Relaxed point defects in LiGaO2 (Pnma)

Each is one defect in a periodic cell, named by the atoms that it adds and removes. Nearby atoms may have rearranged, and its site needn't be the most stable one. Unless it was free, the lattice is the bulk crystal's, which may come from another functional.

One interstitial H atom (Ga24HLi24O48, charge +1), loosely relaxed in r2SCAN+rVV10:
97
Lattice="0 0 9.8725 0 8.6566 4.9362 -9.5125 0 4.9362" pbc="T T T"
Li -0.957 0.721 2.03
O -2.434 2.174 2.96
O -4.79 0.721 3.639
O -0.132 0.721 3.8
O -0.089 3.632 3.782
O -0.114 6.501 3.799
Ga -1.204 2.224 4.506
Li -3.789 2.49 4.545
Ga -1.263 5.063 4.555
H -3.14 0.721 4.682
Ga -8.221 0.72 5.302
Li -5.7 0.723 5.346
O -2.412 0.722 5.321
O -2.314 3.598 5.389
Li -5.768 3.652 5.352
O -2.327 6.496 5.394
O -4.621 2.161 6.279
O -4.632 5.042 6.269
O -7.071 0.721 6.937
O -7.077 3.608 6.931
Li -0.957 0.72 7.044
Ga -3.48 3.606 7.043
Li -0.973 3.602 6.982
Ga -3.479 6.48 7.02
Li -0.963 6.463 6.969
Ga -3.542 0.723 7.131
Li -8.512 2.172 7.795
Ga -6.035 2.169 7.776
Ga -6.03 5.045 7.77
Li -8.526 5.065 7.807
Ga -6.012 7.932 7.79
O -2.416 2.144 7.855
O -2.424 5.042 7.866
O -2.435 7.925 7.895
O -4.869 3.594 8.532
O -4.877 6.459 8.526
O -4.886 0.721 8.56
O -0.102 0.721 8.746
O -0.114 3.596 8.737
O -0.09 6.467 8.719
O -7.193 2.164 9.404
O -7.178 5.053 9.404
O -7.168 7.935 9.403
Ga -1.204 7.876 9.441
Li -3.775 2.173 9.485
Ga -1.259 2.158 9.504
Li -3.777 4.982 9.454
Ga -1.263 5.036 9.491
Li -3.79 7.608 9.482
Ga -8.229 0.721 10.242
Ga -8.226 3.613 10.241
Ga -8.24 6.495 10.233
Li -5.735 0.722 10.302
O -2.321 0.72 10.345
Li -5.738 3.6 10.288
O -2.326 3.602 10.331
Li -5.767 6.45 10.288
O -2.314 6.502 10.324
O -9.419 2.148 10.981
O -9.395 5.043 10.989
O -9.388 7.933 10.996
O -4.634 2.165 11.23
O -4.632 5.056 11.205
O -4.62 7.94 11.215
O -7.057 0.721 11.885
O -7.082 3.601 11.87
Li -0.963 3.634 11.905
O -7.078 6.49 11.867
Li -0.973 6.496 11.918
Ga -3.477 0.722 11.968
Ga -3.48 3.618 11.956
Ga -3.481 6.494 11.979
Li -8.517 2.17 12.746
Ga -6.012 2.167 12.725
Li -8.525 5.033 12.743
Ga -6.03 5.053 12.705
Li -8.513 7.927 12.732
Ga -6.035 7.93 12.712
O -2.424 5.057 12.802
O -2.417 7.955 12.791
O -4.877 3.641 13.463
O -4.869 6.505 13.468
O -7.169 2.165 14.339
O -7.177 5.045 14.34
O -7.193 7.934 14.341
Li -3.778 5.116 14.391
Li -3.775 7.927 14.422
Ga -1.258 7.939 14.44
Ga -8.24 3.605 15.17
Ga -8.225 6.483 15.177
Li -5.736 6.502 15.225
O -9.388 2.165 15.932
O -9.397 5.055 15.925
O -9.419 7.95 15.917
O -4.634 7.934 16.167
O -7.082 6.497 16.806
Li -8.517 7.928 17.682

One interstitial H atom (Ga24HLi24O48, charge -1), loosely relaxed in r2SCAN+rVV10:
97
Lattice="0 0 9.8725 0 8.6566 4.9362 -9.5125 0 4.9362" pbc="T T T"
Li -0.974 0.709 2.058
O -2.422 2.164 2.921
O -4.872 0.724 3.583
O -0.114 0.723 3.814
O -0.114 3.602 3.814
O -0.121 6.484 3.795
Li -3.72 2.163 4.388
Ga -1.261 2.162 4.581
Ga -1.259 5.062 4.55
Ga -8.224 0.7 5.348
O -2.235 0.67 5.401
Li -5.632 0.788 5.381
Li -5.631 3.537 5.383
O -2.236 3.654 5.4
O -2.351 6.488 5.385
O -4.224 2.164 6.099
H -6.257 2.163 6.314
O -4.652 5.043 6.265
Ga -3.44 0.731 7.014
Li -0.948 0.723 6.996
Ga -3.441 3.596 7.013
Li -0.948 3.602 6.994
Ga -3.503 6.488 7.016
Li -1 6.474 6.982
O -7.35 0.504 7.064
O -7.348 3.821 7.065
Li -8.566 2.161 7.817
Ga -6.103 2.163 7.812
Li -8.571 5.068 7.813
Ga -6.067 5.055 7.765
Ga -6.032 7.945 7.781
O -2.365 2.164 7.91
O -2.441 5.053 7.866
O -2.443 7.928 7.859
O -4.896 0.733 8.49
O -4.896 3.593 8.49
O -4.877 6.49 8.519
O -0.12 6.497 8.731
O -0.105 0.7 8.758
O -0.107 3.626 8.757
O -7.184 2.163 9.419
Li -3.777 2.163 9.422
Li -3.79 5.051 9.437
O -7.188 7.926 9.414
Ga -1.253 2.162 9.506
O -7.165 5.066 9.45
Ga -1.279 5.052 9.5
Li -3.766 7.918 9.455
Ga -1.257 7.919 9.487
Ga -8.241 0.707 10.241
Ga -8.24 3.617 10.24
Li -5.738 0.719 10.271
O -2.333 0.719 10.334
Li -5.737 3.609 10.271
O -2.333 3.607 10.334
Ga -8.242 6.493 10.266
Li -5.752 6.489 10.276
O -2.352 6.494 10.322
O -9.374 2.162 11.009
O -9.39 5.051 11.008
O -9.459 7.892 10.981
O -4.639 2.163 11.196
O -4.645 5.045 11.198
O -4.653 7.94 11.201
O -7.077 0.726 11.867
Ga -3.48 0.716 11.942
O -7.077 3.601 11.867
Ga -3.482 3.611 11.943
Li -0.972 3.614 11.929
O -7.085 6.444 11.884
Li -1 6.507 11.918
Ga -3.504 6.495 11.952
Ga -6.042 2.163 12.704
Ga -6.029 5.038 12.718
Li -8.572 7.913 12.749
Ga -6.069 7.929 12.702
Li -8.542 2.163 12.777
Li -8.528 5.05 12.763
O -2.443 5.054 12.794
O -2.441 7.929 12.802
O -4.873 3.602 13.456
O -4.878 6.495 13.456
O -7.254 2.164 14.288
O -7.19 5.055 14.35
Li -3.766 5.066 14.391
O -7.166 7.916 14.387
Li -3.791 7.934 14.373
Ga -1.28 7.932 14.436
Ga -8.226 3.625 15.221
Ga -8.243 6.491 15.203
Li -5.752 6.497 15.213
O -9.41 2.162 15.936
O -9.458 5.089 15.917
O -9.39 7.931 15.945
O -4.644 7.938 16.136
O -7.085 6.536 16.822
Li -8.528 7.932 17.7

One interstitial H atom (Ga24HLi24O48, atomic moments summing to 0.7 μB), loosely relaxed in r2SCAN+rVV10:
97
Lattice="0 0 9.8725 0 8.6566 4.9362 -9.5125 0 4.9362" pbc="T T T"
Li -0.981 0.714 2.064
O -2.436 2.162 2.947
O -4.882 0.723 3.6
O -0.115 0.721 3.811
O -0.115 3.605 3.811
O -0.111 6.488 3.813
Li -3.791 2.162 4.53
Ga -1.277 2.164 4.574
Ga -1.262 5.048 4.571
Li -5.702 0.555 5.341
Ga -8.259 0.711 5.304
Li -5.701 3.773 5.338
O -2.312 0.71 5.412
O -2.312 3.617 5.413
O -2.326 6.488 5.409
H -6.376 2.166 5.714
O -4.523 2.162 6.307
O -4.633 5.06 6.287
O -7.136 0.661 6.982
Li -0.967 0.715 6.992
Li -0.97 3.61 6.993
O -7.137 3.665 6.984
Ga -3.482 6.499 7.039
Li -0.976 6.49 6.999
Ga -3.458 0.716 7.052
Ga -3.458 3.608 7.053
Ga -6.032 2.162 7.734
Li -8.539 2.164 7.831
Li -8.529 5.044 7.819
Ga -6.027 5.061 7.798
Ga -6.027 7.938 7.767
O -2.403 2.162 7.898
O -2.433 5.059 7.881
O -2.429 7.937 7.88
O -4.876 0.719 8.528
O -4.877 3.606 8.527
O -4.868 6.499 8.541
O -0.134 0.704 8.749
O -0.133 3.623 8.749
O -0.111 6.495 8.75
O -7.184 2.164 9.395
O -7.18 5.062 9.42
O -7.176 7.942 9.416
Li -3.785 2.161 9.458
Ga -1.272 2.164 9.511
Li -3.776 5.043 9.467
Ga -1.275 5.051 9.509
Li -3.752 7.915 9.466
Ga -1.262 7.935 9.508
Ga -8.235 0.721 10.237
Ga -8.236 3.608 10.237
Li -5.736 0.73 10.274
Li -5.736 3.596 10.275
Ga -8.238 6.491 10.252
Li -5.734 6.466 10.293
O -2.325 6.493 10.345
O -2.327 0.718 10.352
O -2.328 3.607 10.354
O -9.397 2.164 10.992
O -9.394 5.049 11.005
O -9.403 7.925 11.004
O -4.641 2.162 11.215
O -4.635 5.045 11.215
O -4.634 7.921 11.223
O -7.074 0.714 11.853
O -7.075 3.611 11.852
Li -0.982 3.61 11.938
O -7.077 6.483 11.882
Li -0.976 6.493 11.935
Ga -3.485 0.722 11.976
Ga -3.485 3.603 11.977
Ga -3.481 6.485 11.975
Li -8.579 2.165 12.722
Ga -6.041 2.164 12.695
Ga -6.028 5.041 12.701
Ga -6.027 7.923 12.734
O -2.43 5.046 12.815
Li -8.533 5.053 12.754
Li -8.527 7.939 12.755
O -2.431 7.924 12.818
O -4.882 3.603 13.473
O -4.87 6.482 13.476
O -7.343 2.163 14.192
O -7.175 5.04 14.352
Li -3.753 5.066 14.401
O -7.18 7.921 14.357
Li -3.776 7.937 14.403
Ga -1.274 7.93 14.445
Ga -8.26 3.615 15.177
Ga -8.238 6.489 15.189
Li -5.734 6.516 15.23
O -9.393 2.163 15.943
O -9.405 5.056 15.94
O -9.392 7.934 15.94
O -4.636 7.938 16.151
O -7.077 6.499 16.817
Li -8.531 7.931 17.691
